Computed properties of Hf3Zr3CoSb2 (P-62m)

The starting structure is a guess, made by putting other elements into another crystal's structure, and relaxing or resizing it with learned potentials.

The geometry is from r2SCAN (our DFT code, 500 eV cutoff) under symmetry constraints. Values from the hybrid HSE06 (our DFT code), PBEsol (our DFT code) and the machine-learned potential PET-OMat-S follow a separate relaxation.

Computing times, on virtual CPUs of a shared AMD EPYC server
Method | k-points | One run
r2SCAN (our DFT code) | 5×5×8 | 95 s on 1 CPU
r2SCAN (VASP) | 5×5×8 | not given
PBEsol (our DFT code) | 5×5×8 | 50 s on 1 CPU
rSCAN (VASP) | 5×5×8 | not given
sX-LDA (VASP) | 6×6×10 | not given
HSE06 (our DFT code) | 5×5×8 | 77 s on 8 CPUs
PET-OMat-S | n/a | under 1 s on 1 CPU
PBEsol+DMFT (w2dynamics) | 10×6×6 | not given
One run is the wall time to compute the 9-atom cell from scratch, at fixed geometry with those k-points, plus any analysis of its bands, orbitals and charges, which differs between methods. sX-LDA (VASP) takes its exact exchange from every second k-point along each axis. DMFT's k-points and times are for primitive cells, which can have fewer atoms, and one run covers its bands and all the iterations of its loop.

The properties listed below are for a state with no moment on Co. HSE06 tends to make a metal's bands too wide and its moments too large, so a GGA is often nearer to measurement. The density of states is a broadened average over interpolated bands, and can be 20% or more from the value at the Fermi level itself.

Hexagonal, P-62m (No. 189), with a = 7.738 Å, c = 3.617 Å
Co 1b (0, 0, 1/2)
Zr 3g (0, 0.4011, 1/2)
Sb 2c (1/3, 2/3, 0)
Hf 3f (0, 0.7637, 0)

Property | r2SCAN | HSE06 | PBEsol | PET-OMat-S
Formation energy (eV/atom) | −0.609 | −0.589 | −0.618 | −0.555
Volume per atom (Å³) | 20.84 | 20.68 | 20.26 | 21.05
Bulk modulus (GPa) | 127 | 132 | 131 | 115
Density of states at E_F (states/eV per atom) | 0.70 | 0.47 | 0.77 | n/a
Shear modulus (GPa) | 77 | 85 | 77 | 59
Debye temperature from elasticity (K) | 336 | 351 | 335 | 295
Highest phonon at Γ (cm⁻¹) | n/a | 212 | 212 | 200

It has no band gap in r2SCAN, and the states at the Fermi level are mainly Zr d and Hf d. It has none in sX-LDA or HSE06 either. Dynamical mean-field theory (PBEsol+DMFT in w2dynamics; U = 7.3 eV and J = 0.88 eV on Co d; a static U of 2 eV on Sb p) describes the paramagnet at 600 K. Such results depend on U and J, and some true Mott insulators stay metals. The paramagnet is a Fermi liquid. It has a mass enhancement of 1.1 and no large unscreened d moment.

At 0 K, PBEsol finds no imaginary vibration at the zone centre.